Relaxed structures from a DFT study of the gas-phase protolysis Ir(C2H4)2Cp + N2H4 → Ir(NH2NH)(C2H4)2 + CpH

They can include metastable forms and fragments. Learned potentials proposed many of the starting structures.

A free molecule (4 C, 11 H, 1 Ir and 2 N atoms, singlet), relaxed in ωB97X-D3(BJ):
18
pbc="F F F"
Ir -0.102 -0.277 -0.085
C -0.816 1.429 -1.058
H -1.012 2.273 -0.386
H -0.233 1.692 -1.95
C -1.771 0.374 -1.141
H -2.671 0.399 -0.514
H -1.888 -0.185 -2.077
C 1 1.018 1.169
H 0.534 1.996 1.321
H 1.257 0.504 2.104
C 1.76 0.751 -0.001
H 1.891 1.516 -0.772
H 2.582 0.025 0.049
N -0.782 -2.175 -0.059
H -1.573 -2.274 0.577
N 0.401 -2.112 0.739
H 1.138 -2.687 0.351
H 0.285 -2.268 1.734

The products' complex (9 C, 17 H, 1 Ir and 2 N atoms, singlet), relaxed in ωB97X-D3(BJ):
29
pbc="F F F"
Ir -0.324 0.338 0.357
C 0.418 1.855 1.645
H 1.411 1.618 2.043
H -0.314 2.149 2.404
C 0.291 2.361 0.32
H -0.525 3.056 0.095
H 1.19 2.531 -0.283
C -2.034 0.98 -0.706
H -2.432 0.188 -1.352
H -1.933 1.941 -1.218
C -2.317 0.943 0.705
H -2.981 0.157 1.093
H -2.419 1.89 1.249
C 1.746 -0.141 -0.168
H 2.416 0.623 0.237
C 0.968 0.04 -1.356
H 1.013 0.948 -1.961
C 0.865 -1.308 -2.06
H 1.397 -1.259 -3.029
C 1.574 -2.252 -1.12
H 1.621 -3.333 -1.276
C 2.107 -1.58 -0.086
H 2.7 -2.018 0.723
N -0.486 -1.421 1.534
H -1.163 -1.479 2.284
H 0.34 -1.985 1.694
N -0.971 -1.604 0.215
H -0.167 -1.629 -2.272
H -1.988 -1.609 0.288
